Relaxed surfaces of Pt3GeGa2Si3 (Pmmn)

Miller indices refer to the conventional cell with roughly a = 4.1 Å, b = 12.3 Å, c = 5.9 Å. A slab's termination, or an adsorbate's site, needn't be the most stable one. Unless it was free, the lattice is the bulk crystal's, which may come from another functional.

A (031) slab (16 Ga, 8 Ge, 24 Pt and 24 Si atoms), relaxed in r2SCAN:
72
Lattice="4.1326 0 0 0 21.5105 0 0 0 26.0946" pbc="T T F"
Ge 3.099 10.121 7.134
Ga 3.099 2.982 7.179
Si 1.033 6.562 7.244
Si 1.033 13.752 7.244
Si 1.033 20.919 7.236
Ga 3.099 17.307 7.316
Pt 3.099 0.494 7.943
Pt 3.099 7.655 7.885
Pt 3.099 14.773 7.942
Pt 1.033 11.431 8.001
Pt 1.033 4.292 8.07
Pt 1.033 18.658 8.115
Ge 1.033 1.788 8.827
Si 3.099 5.394 8.773
Ga 1.033 8.955 8.8
Si 3.099 12.481 8.751
Ga 1.033 16.126 8.772
Si 3.099 19.739 8.831
Si 1.033 11.344 10.441
Ga 3.099 0.601 10.549
Si 1.033 4.205 10.494
Ga 3.099 7.83 10.454
Ge 3.099 14.943 10.51
Si 1.033 18.501 10.53
Pt 3.099 5.311 11.234
Pt 3.099 12.436 11.203
Pt 3.099 19.597 11.279
Pt 1.033 1.952 11.449
Pt 1.033 9.112 11.435
Pt 1.033 16.231 11.458
Si 3.099 3.031 12.2
Ge 1.033 6.605 12.193
Si 3.099 10.196 12.181
Ga 1.033 13.704 12.247
Si 3.099 17.321 12.206
Ga 1.033 20.942 12.193
Ga 3.099 12.599 13.847
Si 1.033 1.761 13.894
Ga 3.099 5.361 13.902
Si 1.033 8.982 13.889
Si 1.033 16.107 13.914
Ge 3.099 19.698 13.901
Pt 3.099 2.84 14.646
Pt 3.099 10.071 14.637
Pt 3.099 17.191 14.66
Pt 1.033 6.705 14.816
Pt 1.033 13.867 14.892
Pt 1.033 20.992 14.861
Ga 1.033 4.191 15.545
Si 3.099 0.587 15.601
Si 3.099 7.801 15.565
Ge 1.033 11.36 15.585
Ga 1.033 18.473 15.641
Si 3.099 14.959 15.654
Ge 3.099 3.004 17.268
Si 1.033 6.563 17.263
Ga 3.099 10.177 17.322
Si 1.033 13.822 17.343
Ga 3.099 17.348 17.295
Si 1.033 20.908 17.322
Pt 3.099 0.5 18.025
Pt 3.099 7.645 17.98
Pt 3.099 14.872 18.093
Pt 1.033 4.299 18.151
Pt 1.033 11.53 18.152
Pt 1.033 18.648 18.21
Ga 1.033 8.996 18.779
Ga 1.033 1.811 18.916
Si 3.099 5.384 18.858
Si 3.099 12.551 18.851
Si 3.099 19.74 18.851
Ge 1.033 16.182 18.96

A (101) slab (16 Ga, 8 Ge, 24 Pt and 24 Si atoms), relaxed in r2SCAN:
72
Lattice="7.1721 0 0 0 12.3875 0 0 0 26.0891" pbc="T T F"
Ga 1.782 1.026 7.218
Si 5.359 3.097 7.179
Ga 1.782 5.168 7.218
Ge 1.77 9.291 7.174
Si 5.398 7.211 7.264
Si 5.398 11.371 7.264
Pt 6.457 1.043 7.902
Pt 6.457 5.151 7.902
Pt 6.445 9.291 7.947
Pt 3.104 3.097 8.048
Pt 3.101 7.247 8.06
Pt 3.101 11.335 8.06
Si 4.185 1.022 8.772
Ge 0.585 3.097 8.799
Si 4.185 5.172 8.772
Ga 0.603 7.216 8.796
Si 4.174 9.291 8.806
Ga 0.603 11.365 8.796
Ga 6.595 0.984 10.487
Si 2.951 3.097 10.472
Ga 6.595 5.21 10.487
Si 3.008 7.222 10.488
Ge 6.614 9.291 10.52
Si 3.008 11.36 10.488
Pt 4.077 1.046 11.229
Pt 4.077 5.148 11.229
Pt 4.115 9.291 11.246
Pt 0.701 3.097 11.422
Pt 0.758 7.238 11.456
Pt 0.758 11.344 11.456
Si 1.809 1.036 12.179
Ge 5.374 3.097 12.21
Si 1.809 5.158 12.179
Ga 5.402 7.187 12.211
Si 1.857 9.291 12.223
Ga 5.402 11.394 12.211
Ga 4.18 0.993 13.878
Si 0.553 3.097 13.866
Ga 4.18 5.2 13.878
Si 0.601 7.229 13.911
Ge 4.208 9.291 13.879
Si 0.601 11.352 13.911
Pt 1.652 1.044 14.633
Pt 1.652 5.15 14.633
Pt 1.709 9.291 14.668
Pt 5.467 3.097 14.843
Pt 5.505 7.239 14.86
Pt 5.505 11.342 14.86
Si 6.573 1.028 15.601
Ge 2.968 3.097 15.569
Si 6.573 5.166 15.601
Ga 2.987 7.178 15.602
Si 6.631 9.291 15.617
Ga 2.987 11.404 15.602
Ga 1.807 1.023 17.293
Si 5.408 3.097 17.283
Ga 1.807 5.171 17.293
Si 5.397 7.216 17.317
Ge 1.825 9.291 17.29
Si 5.397 11.366 17.317
Pt 6.481 1.053 18.029
Pt 6.481 5.141 18.029
Pt 6.478 9.291 18.042
Pt 3.137 3.097 18.142
Pt 3.125 7.237 18.187
Pt 3.125 11.344 18.187
Si 4.184 1.017 18.826
Si 4.184 5.177 18.826
Ge 0.64 3.097 18.915
Ga 0.628 7.22 18.871
Si 4.222 9.291 18.91
Ga 0.628 11.361 18.871

A (021) slab (12 Ga, 6 Ge, 18 Pt and 18 Si atoms), relaxed in r2SCAN:
54
Lattice="4.1326 0 0 0 17.0557 0 0 0 26.9324" pbc="T T F"
Si 1.033 0.119 7.312
Ga 3.099 3.625 7.832
Ga 1.033 12.254 7.778
Pt 1.033 14.796 7.817
Pt 3.099 1.041 8.143
Si 1.033 7.171 8.546
Si 3.099 15.676 8.598
Pt 1.033 4.789 8.911
Ge 3.099 10.748 8.991
Ge 1.033 2.184 9.205
Pt 3.099 8.151 9.353
Si 3.099 5.764 9.782
Si 1.033 14.193 10.101
Ga 1.033 9.241 10.481
Pt 1.033 11.797 10.477
Ga 3.099 0.651 10.718
Pt 3.099 15.12 11.004
Si 1.033 4.23 11.273
Si 3.099 12.675 11.375
Pt 1.033 1.841 11.814
Ga 3.099 7.806 11.93
Ga 1.033 16.306 12.131
Pt 3.099 5.185 12.168
Si 3.099 2.788 12.736
Si 1.033 11.295 12.849
Pt 1.033 8.892 13.125
Ge 1.033 6.29 13.34
Ge 3.099 14.795 13.593
Pt 3.099 12.193 13.807
Si 3.099 9.79 14.084
Si 1.033 1.241 14.196
Ga 3.099 4.779 14.801
Pt 1.033 15.9 14.764
Ga 1.033 13.279 15.002
Pt 3.099 2.189 15.119
Si 1.033 8.41 15.557
Si 3.099 16.855 15.659
Pt 1.033 5.965 15.928
Ga 1.033 3.379 16.215
Pt 3.099 9.288 16.455
Ga 3.099 11.844 16.451
Si 3.099 6.892 16.831
Si 1.033 15.321 17.151
Pt 1.033 12.934 17.58
Ge 3.099 1.845 17.727
Ge 1.033 10.337 17.942
Pt 3.099 16.296 18.021
Si 1.033 5.409 18.335
Si 3.099 13.914 18.386
Pt 1.033 2.988 18.789
Ga 1.033 0.404 19.1
Pt 3.099 6.289 19.116
Ga 3.099 8.831 19.154
Si 3.099 3.91 19.621

A (010) slab (8 Ga, 4 Ge, 12 Pt and 12 Si atoms), relaxed in r2SCAN:
36
Lattice="4.1326 0 0 0 11.7237 0 0 0 26.6075" pbc="T T F"
Si 1.033 8.93 7.339
Ge 1.033 11.716 7.267
Pt 3.099 10.167 7.357
Pt 1.033 1.765 9.145
Ga 3.099 5.74 9.066
Ga 3.099 0.155 9.229
Si 3.099 3.079 9.164
Pt 1.033 7.356 9.188
Si 3.099 8.672 9.194
Ga 1.033 11.712 11.139
Si 1.033 2.97 11.222
Ga 1.033 5.796 11.21
Si 1.033 8.724 11.227
Pt 3.099 10.07 11.194
Pt 3.099 4.226 11.371
Si 3.099 8.73 13.242
Ge 3.099 11.712 13.246
Pt 1.033 1.575 13.26
Pt 1.033 7.437 13.348
Si 3.099 2.868 13.365
Ge 3.099 5.85 13.361
Pt 3.099 10.088 15.237
Si 1.033 2.862 15.38
Pt 3.099 4.208 15.414
Si 1.033 8.832 15.386
Ga 1.033 11.658 15.397
Ga 1.033 5.85 15.468
Pt 1.033 1.494 17.42
Si 3.099 2.81 17.414
Ga 3.099 6.017 17.379
Si 3.099 8.941 17.444
Pt 1.033 7.627 17.463
Ga 3.099 11.601 17.541
Si 1.033 3.068 19.269
Pt 3.099 4.306 19.25
Ge 1.033 5.854 19.341

A (010) slab (4 Ga, 2 Ge, 6 Pt and 6 Si atoms), relaxed in RPBE with the first 6 atoms held:
18
Lattice="4.1971 0 0 0 5.9562 0 0 0 24.7459" pbc="T T F"
Ga 3.148 0.009 11.277
Pt 1.049 1.668 11.329
Si 3.148 3 11.313
Ge 1.049 0.021 13.417
Si 1.049 3.012 13.417
Pt 3.148 4.34 13.417
Ge 3.148 5.843 6.927
Si 3.148 3.01 7.104
Pt 1.049 1.645 7.205
Si 1.049 2.97 9.205
Pt 3.148 4.294 9.238
Ga 1.049 5.921 9.162
Pt 1.049 1.717 15.5
Si 3.148 3.016 15.546
Ga 3.148 0.065 15.56
Si 1.049 3.014 17.618
Pt 3.148 4.329 17.56
Ga 1.049 0.043 17.667

A (010) slab with H added as an adsorbate (8 Ga, 4 Ge, 1 H, 12 Pt and 12 Si atoms), relaxed in RPBE with the first 24 atoms held:
37
Lattice="4.1971 5.9562 0 -4.1971 5.9562 0 0 0 24.7459" pbc="T T F"
Ge -1.049 5.843 5.677
Ge 3.148 5.843 5.677
Si -1.049 3.01 5.854
Si -1.049 8.966 5.854
Pt 1.049 1.645 5.955
Pt 1.049 7.601 5.955
Ga -3.148 5.921 7.912
Ga 1.049 5.921 7.912
Si 1.049 2.97 7.955
Pt -1.049 4.294 7.988
Si 1.049 8.926 7.955
Pt -1.049 10.25 7.988
Ga -1.049 5.965 10.027
Ga 3.148 5.965 10.027
Pt 1.049 1.668 10.079
Si -1.049 3 10.063
Pt 1.049 7.625 10.079
Si -1.049 8.956 10.063
Si 1.049 3.012 12.167
Pt -1.049 4.34 12.167
Ge -3.148 5.977 12.167
Ge 1.049 5.977 12.167
Si 1.049 8.968 12.167
Pt -1.049 10.296 12.167
Pt 1.049 7.661 14.241
Pt 1.049 1.713 14.284
Si -1.058 2.982 14.285
Ga -1.021 6.03 14.287
Ga 3.12 6.03 14.287
Si -1.041 8.938 14.285
Ga -3.148 5.854 16.186
Pt -1.049 4.32 16.265
Pt -1.05 10.276 16.265
Si 1.049 3.044 16.394
Ga 1.049 5.996 16.418
Si 1.049 8.918 16.45
H 1.049 2.11 17.604

A (010) slab with H added as an adsorbate (8 Ga, 4 Ge, 1 H, 12 Pt and 12 Si atoms), relaxed in RPBE with the first 24 atoms held:
37
Lattice="4.1971 5.9562 0 -4.1971 5.9562 0 0 0 24.7459" pbc="T T F"
Ga -3.148 6 5.829
Ga 1.049 6 5.829
Si 1.049 3.014 5.878
Pt -1.049 4.329 5.936
Si 1.049 8.971 5.878
Pt -1.049 10.286 5.936
Ga -1.049 6.021 7.936
Ga 3.148 6.021 7.936
Pt 1.049 1.717 7.995
Si -1.049 3.016 7.95
Pt 1.049 7.673 7.995
Si -1.049 8.972 7.95
Si 1.049 3.012 10.079
Pt -1.049 4.34 10.079
Ge -3.148 5.977 10.079
Ge 1.049 5.977 10.079
Si 1.049 8.968 10.079
Pt -1.049 10.296 10.079
Pt 1.049 1.668 12.167
Si -1.049 3 12.183
Ga -1.049 5.965 12.219
Ga 3.148 5.965 12.219
Pt 1.049 7.625 12.167
Si -1.049 8.956 12.183
Pt -1.054 4.32 14.239
Si 1.034 2.979 14.282
Ga -3.16 5.951 14.339
Si 1.064 8.943 14.255
Pt -1.061 10.224 14.277
Ga 1.05 5.936 14.362
Pt 0.892 1.67 16.308
Pt 1.037 7.674 16.298
Si -1.117 3.158 16.45
Ge -1.085 5.89 16.522
Ge 3.127 5.957 16.521
Si -0.762 9.288 16.541
H -2.188 8.768 17.206

A (010) slab with CO added as an adsorbate (1 C, 8 Ga, 4 Ge, 1 O, 12 Pt and 12 Si atoms), relaxed in RPBE with the first 24 atoms held:
38
Lattice="4.1971 5.9562 0 -4.1971 5.9562 0 0 0 24.7459" pbc="T T F"
Ge -1.049 5.843 5.677
Ge 3.148 5.843 5.677
Si -1.049 3.01 5.854
Si -1.049 8.966 5.854
Pt 1.049 1.645 5.955
Pt 1.049 7.601 5.955
Ga -3.148 5.921 7.912
Ga 1.049 5.921 7.912
Si 1.049 2.97 7.955
Pt -1.049 4.294 7.988
Si 1.049 8.926 7.955
Pt -1.049 10.25 7.988
Ga -1.049 5.965 10.027
Ga 3.148 5.965 10.027
Pt 1.049 1.668 10.079
Si -1.049 3 10.063
Pt 1.049 7.625 10.079
Si -1.049 8.956 10.063
Si 1.049 3.012 12.167
Pt -1.049 4.34 12.167
Ge -3.148 5.977 12.167
Ge 1.049 5.977 12.167
Si 1.049 8.968 12.167
Pt -1.049 10.296 12.167
Pt 1.063 1.718 14.233
Pt 1.035 7.674 14.233
Si -1.049 2.994 14.27
Ga -1.049 6.017 14.269
Ga 3.148 5.982 14.352
Si -1.049 9.053 14.425
Pt -1.049 4.303 16.285
Si 1.016 2.933 16.395
Ga -3.039 6.042 16.408
Ga 0.94 6.043 16.407
Si 1.083 8.89 16.394
Pt -1.049 10.285 16.581
C 3.15 4.787 18.468
O 3.152 4.963 19.611

A (010) slab with CO added as an adsorbate (1 C, 8 Ga, 4 Ge, 1 O, 12 Pt and 12 Si atoms), relaxed in RPBE with the first 24 atoms held:
38
Lattice="4.1971 5.9562 0 -4.1971 5.9562 0 0 0 24.7459" pbc="T T F"
Ga -3.148 6 5.829
Ga 1.049 6 5.829
Si 1.049 3.014 5.878
Pt -1.049 4.329 5.936
Si 1.049 8.971 5.878
Pt -1.049 10.286 5.936
Ga -1.049 6.021 7.936
Ga 3.148 6.021 7.936
Pt 1.049 1.717 7.995
Si -1.049 3.016 7.95
Pt 1.049 7.673 7.995
Si -1.049 8.972 7.95
Si 1.049 3.012 10.079
Pt -1.049 4.34 10.079
Ge -3.148 5.977 10.079
Ge 1.049 5.977 10.079
Si 1.049 8.968 10.079
Pt -1.049 10.296 10.079
Pt 1.049 1.668 12.167
Si -1.049 3 12.183
Ga -1.049 5.965 12.219
Ga 3.148 5.965 12.219
Pt 1.049 7.625 12.167
Si -1.049 8.956 12.183
Pt -1.044 4.302 14.236
Pt -1.055 10.258 14.236
Ga 1.049 5.933 14.309
Si 1.049 8.953 14.26
Si 1.049 2.91 14.386
Ga -3.148 6.002 14.427
Pt 1.049 7.638 16.275
Si -1.101 3.092 16.399
Si -0.998 9.048 16.399
Ge -0.941 5.809 16.54
Ge 3.039 5.809 16.54
Pt 1.049 1.715 16.572
C -3.149 7.354 18.486
O -3.15 7.238 19.636

A (010) slab with CO added as an adsorbate (1 C, 8 Ga, 4 Ge, 1 O, 12 Pt and 12 Si atoms), relaxed in RPBE with the first 24 atoms held:
38
Lattice="4.1971 5.9562 0 -4.1971 5.9562 0 0 0 24.7459" pbc="T T F"
Ga -3.148 6 5.829
Ga 1.049 6 5.829
Si 1.049 3.014 5.878
Pt -1.049 4.329 5.936
Si 1.049 8.971 5.878
Pt -1.049 10.286 5.936
Ga -1.049 6.021 7.936
Ga 3.148 6.021 7.936
Pt 1.049 1.717 7.995
Si -1.049 3.016 7.95
Pt 1.049 7.673 7.995
Si -1.049 8.972 7.95
Si 1.049 3.012 10.079
Pt -1.049 4.34 10.079
Ge -3.148 5.977 10.079
Ge 1.049 5.977 10.079
Si 1.049 8.968 10.079
Pt -1.049 10.296 10.079
Pt 1.049 1.668 12.167
Si -1.049 3 12.183
Ga -1.049 5.965 12.219
Ga 3.148 5.965 12.219
Pt 1.049 7.625 12.167
Si -1.049 8.956 12.183
Si 1.036 2.991 14.273
Pt -1.051 4.29 14.253
Ga -3.122 5.912 14.286
Ga 1.021 5.912 14.286
Si 1.059 8.947 14.273
Pt -1.051 10.244 14.303
Pt 1.038 1.63 16.242
Pt 1.055 7.586 16.242
Ge 3.146 6.004 16.346
Si -1.052 8.808 16.329
Si -1.052 2.989 16.424
Ge -1.052 5.874 16.541
C -1.053 10.227 17.746
O -1.054 10.254 18.931

A (010) slab (8 Ga, 4 Ge, 12 Pt and 12 Si atoms), relaxed in RPBE with the first 24 atoms held:
36
Lattice="4.1971 5.9562 0 -4.1971 5.9562 0 0 0 24.7459" pbc="T T F"
Ge -1.049 5.843 5.677
Ge 3.148 5.843 5.677
Si -1.049 3.01 5.854
Si -1.049 8.966 5.854
Pt 1.049 1.645 5.955
Pt 1.049 7.601 5.955
Ga -3.148 5.921 7.912
Ga 1.049 5.921 7.912
Si 1.049 2.97 7.955
Pt -1.049 4.294 7.988
Si 1.049 8.926 7.955
Pt -1.049 10.25 7.988
Ga -1.049 5.965 10.027
Ga 3.148 5.965 10.027
Pt 1.049 1.668 10.079
Si -1.049 3 10.063
Pt 1.049 7.625 10.079
Si -1.049 8.956 10.063
Si 1.049 3.012 12.167
Pt -1.049 4.34 12.167
Ge -3.148 5.977 12.167
Ge 1.049 5.977 12.167
Si 1.049 8.968 12.167
Pt -1.049 10.296 12.167
Pt 1.05 1.717 14.247
Pt 1.049 7.673 14.248
Si -1.049 3.004 14.295
Ga -1.049 6.022 14.312
Ga 3.148 6.022 14.312
Si -1.049 8.961 14.295
Pt -1.049 4.325 16.303
Pt -1.049 10.282 16.303
Si 1.049 3.007 16.382
Ga -3.148 5.999 16.424
Ga 1.049 5.999 16.424
Si 1.05 8.963 16.382
